Relaxed structures from a DFT study of CH3CHC(O)CHCHC adsorbed on Rh(211)

They can include metastable forms and reference structures, such as a clean host or a free molecule. Learned potentials proposed many of the starting structures, and made any amorphous part.

A slab (C6H6ORh72), relaxed in rev-vdW-DF2 with the first 36 atoms held:
85
Lattice="10.4379 0 0 -2.0876 10.227 0 0 0 25" pbc="T T F"
Rh 9.394 0.852 6
Rh 7.307 2.557 6
Rh 5.219 4.261 6
Rh 3.131 5.966 6
Rh 1.044 7.67 6
Rh -1.044 9.375 6
Rh 3.479 0 6.778
Rh 1.392 1.704 6.778
Rh -0.696 3.409 6.778
Rh 7.654 5.114 6.778
Rh 5.567 6.818 6.778
Rh 3.479 8.523 6.778
Rh 5.915 0.852 7.556
Rh 3.827 2.557 7.556
Rh 1.74 4.261 7.556
Rh -0.348 5.966 7.556
Rh 8.002 7.67 7.556
Rh 5.915 9.375 7.556
Rh 0 0 8.334
Rh 8.35 1.704 8.334
Rh 6.263 3.409 8.334
Rh 4.175 5.114 8.334
Rh 2.088 6.818 8.334
Rh 0 8.523 8.334
Rh 2.436 0.852 9.112
Rh 0.348 2.557 9.112
Rh 8.698 4.261 9.112
Rh 6.611 5.966 9.112
Rh 4.523 7.67 9.112
Rh 2.436 9.375 9.112
Rh 6.959 0 9.89
Rh 4.871 1.704 9.89
Rh 2.783 3.409 9.89
Rh 0.696 5.114 9.89
Rh -1.392 6.818 9.89
Rh 6.959 8.523 9.89
Rh 9.389 0.833 10.642
Rh 7.308 2.535 10.618
Rh 5.21 4.25 10.642
Rh 3.11 5.961 10.638
Rh -1.04 9.368 10.636
Rh 1.034 7.661 10.656
Rh 1.373 1.684 11.4
Rh 9.716 3.389 11.417
Rh 7.638 5.087 11.429
Rh 5.549 6.795 11.414
Rh 3.46 8.503 11.403
Rh 1.375 10.205 11.406
Rh 5.909 0.86 12.177
Rh 3.811 2.541 12.181
Rh 1.751 4.267 12.173
Rh -0.368 5.943 12.187
Rh 8.013 7.669 12.167
Rh 5.913 9.38 12.192
Rh 8.357 1.697 12.96
Rh 6.273 3.392 13.017
Rh 2.089 6.822 13.037
Rh 0 8.517 13.044
Rh -2.081 10.217 13.021
Rh 4.144 5.129 13.091
Rh 2.415 0.825 13.71
Rh 0.352 2.542 13.685
Rh 4.506 7.728 13.72
Rh 2.439 9.396 13.702
Rh 6.597 5.96 13.816
Rh 8.693 4.194 13.88
Rh 2.695 3.35 14.441
Rh 0.687 5.072 14.412
Rh 9.022 6.776 14.418
Rh 6.941 8.477 14.407
Rh 6.974 0.009 14.473
Rh 4.87 1.695 14.513
C 5.423 4.483 14.475
C 5.065 3.695 15.632
O 7.816 1.261 15.903
C 7.367 2.472 15.915
C 8.326 3.573 15.946
C 5.903 2.615 16.097
H 9.318 3.142 16.162
H 4.259 4.053 16.294
H 7.058 5.249 16.592
C 8.007 4.756 16.847
H 8.807 5.515 16.779
H 5.564 2.083 16.999
H 7.956 4.436 17.905

A slab (C6H6ORh72), relaxed in rev-vdW-DF2 with the first 36 atoms held:
85
Lattice="10.4379 0 0 -2.0876 10.227 0 0 0 25" pbc="T T F"
Rh 9.394 0.852 6
Rh 7.307 2.557 6
Rh 5.219 4.261 6
Rh 3.131 5.966 6
Rh 1.044 7.67 6
Rh -1.044 9.375 6
Rh 3.479 0 6.778
Rh 1.392 1.704 6.778
Rh -0.696 3.409 6.778
Rh 7.654 5.114 6.778
Rh 5.567 6.818 6.778
Rh 3.479 8.523 6.778
Rh 5.915 0.852 7.556
Rh 3.827 2.557 7.556
Rh 1.74 4.261 7.556
Rh -0.348 5.966 7.556
Rh 8.002 7.67 7.556
Rh 5.915 9.375 7.556
Rh 0 0 8.334
Rh 8.35 1.704 8.334
Rh 6.263 3.409 8.334
Rh 4.175 5.114 8.334
Rh 2.088 6.818 8.334
Rh 0 8.523 8.334
Rh 2.436 0.852 9.112
Rh 0.348 2.557 9.112
Rh 8.698 4.261 9.112
Rh 6.611 5.966 9.112
Rh 4.523 7.67 9.112
Rh 2.436 9.375 9.112
Rh 6.959 0 9.89
Rh 4.871 1.704 9.89
Rh 2.783 3.409 9.89
Rh 0.696 5.114 9.89
Rh -1.392 6.818 9.89
Rh 6.959 8.523 9.89
Rh 7.299 2.545 10.646
Rh 5.21 4.254 10.635
Rh 3.119 5.953 10.646
Rh 9.383 0.835 10.653
Rh 1.029 7.654 10.659
Rh -1.054 9.363 10.657
Rh 1.371 1.681 11.4
Rh 9.727 3.389 11.395
Rh 7.63 5.095 11.414
Rh 5.551 6.79 11.414
Rh 3.465 8.504 11.392
Rh 1.369 10.204 11.4
Rh 5.912 0.849 12.179
Rh 3.813 2.546 12.152
Rh 1.74 4.261 12.188
Rh -0.355 5.972 12.192
Rh 7.99 7.655 12.208
Rh 5.926 9.364 12.199
Rh 8.345 1.702 13.024
Rh 6.268 3.421 13.035
Rh 4.186 5.109 13.048
Rh 2.083 6.806 13.028
Rh -0.009 8.518 13.041
Rh -2.081 10.224 13.034
Rh 2.422 0.847 13.709
Rh 0.349 2.534 13.698
Rh 8.752 4.225 13.682
Rh 4.463 7.711 13.682
Rh 2.403 9.352 13.686
Rh 6.594 5.998 13.826
Rh 4.845 1.709 14.434
Rh 0.687 5.047 14.422
Rh 4.788 10.22 14.412
Rh 2.807 3.405 14.459
Rh 9.034 6.736 14.505
Rh 6.933 8.597 14.461
C 4.898 3.798 14.637
C 5.91 4.507 15.427
H 6.727 3.898 15.835
C 5.833 5.888 15.81
H 4.848 6.366 15.889
C 6.955 6.734 16.256
O 6.67 8.002 16.422
C 8.321 6.271 16.477
H 8.407 5.186 16.624
H -1.249 8.164 17.108
H -0.201 6.739 17.363
C -1.238 7.102 17.388
H 8.845 7.037 18.433

A slab (C6H6ORh72), relaxed in rev-vdW-DF2 with the first 36 atoms held:
85
Lattice="10.4379 0 0 -2.0876 10.227 0 0 0 25" pbc="T T F"
Rh 9.394 0.852 6
Rh 7.307 2.557 6
Rh 5.219 4.261 6
Rh 3.131 5.966 6
Rh 1.044 7.67 6
Rh -1.044 9.375 6
Rh 3.479 0 6.778
Rh 1.392 1.704 6.778
Rh -0.696 3.409 6.778
Rh 7.654 5.114 6.778
Rh 5.567 6.818 6.778
Rh 3.479 8.523 6.778
Rh 5.915 0.852 7.556
Rh 3.827 2.557 7.556
Rh 1.74 4.261 7.556
Rh -0.348 5.966 7.556
Rh 8.002 7.67 7.556
Rh 5.915 9.375 7.556
Rh 0 0 8.334
Rh 8.35 1.704 8.334
Rh 6.263 3.409 8.334
Rh 4.175 5.114 8.334
Rh 2.088 6.818 8.334
Rh 0 8.523 8.334
Rh 2.436 0.852 9.112
Rh 0.348 2.557 9.112
Rh 8.698 4.261 9.112
Rh 6.611 5.966 9.112
Rh 4.523 7.67 9.112
Rh 2.436 9.375 9.112
Rh 6.959 0 9.89
Rh 4.871 1.704 9.89
Rh 2.783 3.409 9.89
Rh 0.696 5.114 9.89
Rh -1.392 6.818 9.89
Rh 6.959 8.523 9.89
Rh 7.302 2.549 10.643
Rh 3.118 5.954 10.648
Rh 9.39 0.836 10.654
Rh 5.207 4.252 10.651
Rh 1.035 7.66 10.657
Rh -1.04 9.357 10.687
Rh 1.391 1.666 11.425
Rh 9.725 3.381 11.395
Rh 7.631 5.094 11.393
Rh 5.541 6.797 11.387
Rh 3.442 8.5 11.413
Rh 1.366 10.209 11.425
Rh -0.362 5.953 12.149
Rh 5.907 0.865 12.177
Rh 3.829 2.55 12.198
Rh 1.741 4.251 12.17
Rh 7.995 7.665 12.175
Rh 5.906 9.375 12.171
Rh 8.341 1.709 13.031
Rh 6.254 3.414 13.016
Rh 4.156 5.122 13.025
Rh 8.336 10.206 13.032
Rh 2.089 6.845 13.116
Rh 0.005 8.547 13.22
Rh 0.301 2.534 13.668
Rh 8.662 4.219 13.685
Rh 6.559 5.931 13.678
Rh 4.542 7.654 13.697
Rh 2.483 9.424 13.728
Rh 2.397 0.931 13.851
Rh 4.936 1.742 14.444
Rh 2.715 3.462 14.426
Rh 0.633 5.067 14.438
Rh 8.945 6.704 14.425
Rh 6.923 8.449 14.409
Rh 4.922 10.185 14.413
C 0.676 7.052 14.623
C 0.578 8.246 15.381
C 1.736 9.118 15.665
C 3.528 0.287 16.022
C 2.177 0.818 15.998
H -0.315 8.383 16.016
H 1.366 0.091 16.118
H 2.585 8.668 16.202
O 4.526 1.076 16.348
H 2.644 2.936 16.434
H 0.899 2.46 16.601
C 1.933 2.113 16.728
H 2.136 2.003 17.811

A slab (C6H6ORh72), relaxed in rev-vdW-DF2 with the first 36 atoms held:
85
Lattice="10.4379 0 0 -2.0876 10.227 0 0 0 25" pbc="T T F"
Rh 9.394 0.852 6
Rh 7.307 2.557 6
Rh 5.219 4.261 6
Rh 3.131 5.966 6
Rh 1.044 7.67 6
Rh -1.044 9.375 6
Rh 3.479 0 6.778
Rh 1.392 1.704 6.778
Rh -0.696 3.409 6.778
Rh 7.654 5.114 6.778
Rh 5.567 6.818 6.778
Rh 3.479 8.523 6.778
Rh 5.915 0.852 7.556
Rh 3.827 2.557 7.556
Rh 1.74 4.261 7.556
Rh -0.348 5.966 7.556
Rh 8.002 7.67 7.556
Rh 5.915 9.375 7.556
Rh 0 0 8.334
Rh 8.35 1.704 8.334
Rh 6.263 3.409 8.334
Rh 4.175 5.114 8.334
Rh 2.088 6.818 8.334
Rh 0 8.523 8.334
Rh 2.436 0.852 9.112
Rh 0.348 2.557 9.112
Rh 8.698 4.261 9.112
Rh 6.611 5.966 9.112
Rh 4.523 7.67 9.112
Rh 2.436 9.375 9.112
Rh 6.959 0 9.89
Rh 4.871 1.704 9.89
Rh 2.783 3.409 9.89
Rh 0.696 5.114 9.89
Rh -1.392 6.818 9.89
Rh 6.959 8.523 9.89
Rh 7.3 2.542 10.642
Rh 5.21 4.252 10.633
Rh 3.117 5.954 10.644
Rh 9.384 0.835 10.656
Rh 1.027 7.652 10.661
Rh -1.052 9.364 10.659
Rh 1.371 1.682 11.402
Rh 9.727 3.394 11.396
Rh 7.627 5.095 11.415
Rh 5.546 6.797 11.4
Rh 3.46 8.505 11.393
Rh 1.37 10.204 11.403
Rh 5.915 0.845 12.19
Rh 3.812 2.544 12.155
Rh 1.739 4.264 12.19
Rh -0.371 5.983 12.217
Rh 7.992 7.656 12.193
Rh 5.923 9.373 12.188
Rh 8.351 1.703 13.024
Rh 6.266 3.41 13.022
Rh 4.185 5.108 13.042
Rh 2.083 6.807 13.03
Rh -2.084 10.224 13.043
Rh -0.017 8.516 13.051
Rh 2.429 0.85 13.713
Rh 0.354 2.54 13.7
Rh 8.746 4.223 13.687
Rh 4.465 7.711 13.671
Rh 2.403 9.358 13.69
Rh 6.578 5.979 13.782
Rh 4.853 1.73 14.443
Rh 0.691 5.048 14.425
Rh 4.803 10.213 14.422
Rh 2.818 3.415 14.462
Rh 9.027 6.764 14.501
Rh 6.907 8.549 14.477
C 4.933 3.833 14.64
C 5.921 4.59 15.428
C 5.791 5.975 15.787
H 4.778 6.39 15.843
H 6.765 4.03 15.853
O 8.127 6.365 16.319
C 6.897 6.838 16.256
C 6.657 8.229 16.584
H 4.471 8.236 16.738
H 7.554 8.707 17.003
H 5.249 9.826 16.952
C 5.357 8.741 17.15
H 5.331 8.622 18.249

A slab (C6H6ORh72), relaxed in rev-vdW-DF2 with the first 36 atoms held:
85
Lattice="10.4379 0 0 -2.0876 10.227 0 0 0 25" pbc="T T F"
Rh 9.394 0.852 6
Rh 7.307 2.557 6
Rh 5.219 4.261 6
Rh 3.131 5.966 6
Rh 1.044 7.67 6
Rh -1.044 9.375 6
Rh 3.479 0 6.778
Rh 1.392 1.704 6.778
Rh -0.696 3.409 6.778
Rh 7.654 5.114 6.778
Rh 5.567 6.818 6.778
Rh 3.479 8.523 6.778
Rh 5.915 0.852 7.556
Rh 3.827 2.557 7.556
Rh 1.74 4.261 7.556
Rh -0.348 5.966 7.556
Rh 8.002 7.67 7.556
Rh 5.915 9.375 7.556
Rh 0 0 8.334
Rh 8.35 1.704 8.334
Rh 6.263 3.409 8.334
Rh 4.175 5.114 8.334
Rh 2.088 6.818 8.334
Rh 0 8.523 8.334
Rh 2.436 0.852 9.112
Rh 0.348 2.557 9.112
Rh 8.698 4.261 9.112
Rh 6.611 5.966 9.112
Rh 4.523 7.67 9.112
Rh 2.436 9.375 9.112
Rh 6.959 0 9.89
Rh 4.871 1.704 9.89
Rh 2.783 3.409 9.89
Rh 0.696 5.114 9.89
Rh -1.392 6.818 9.89
Rh 6.959 8.523 9.89
Rh 9.398 0.846 10.635
Rh 7.304 2.538 10.64
Rh 5.219 4.238 10.616
Rh 3.118 5.958 10.633
Rh 1.022 7.666 10.639
Rh -1.055 9.364 10.658
Rh 1.375 1.683 11.405
Rh 9.725 3.387 11.4
Rh 7.63 5.094 11.416
Rh 5.55 6.794 11.422
Rh 3.463 8.498 11.414
Rh 1.373 10.207 11.41
Rh 5.92 0.857 12.184
Rh 3.822 2.569 12.182
Rh 1.722 4.249 12.18
Rh -0.336 5.97 12.177
Rh 7.983 7.645 12.194
Rh 5.925 9.375 12.169
Rh 8.361 1.694 13.024
Rh 6.268 3.39 12.96
Rh 4.167 5.1 12.995
Rh 0.003 8.524 13.038
Rh 8.35 10.221 13.041
Rh 2.061 6.836 13.094
Rh 2.436 0.872 13.71
Rh 0.338 2.533 13.712
Rh 8.705 4.24 13.686
Rh 2.421 9.434 13.727
Rh 6.595 5.889 13.798
Rh 4.507 7.669 13.822
Rh 0.609 5.064 14.448
Rh 9.022 6.772 14.415
Rh 6.933 8.477 14.416
Rh 4.856 10.181 14.409
Rh 4.904 1.727 14.469
Rh 2.77 3.392 14.509
C 3.353 6.181 14.482
O 5.935 5.022 15.64
C 2.949 5.424 15.641
C 5.141 4.069 15.957
C 5.661 2.718 16.201
H 6.759 2.717 16.158
C 3.697 4.307 16.172
H 2.139 5.834 16.27
H 3.284 3.844 17.076
H 4.015 1.716 17.264
C 5.099 1.885 17.343
H 5.586 0.9 17.369
H 5.297 2.379 18.313
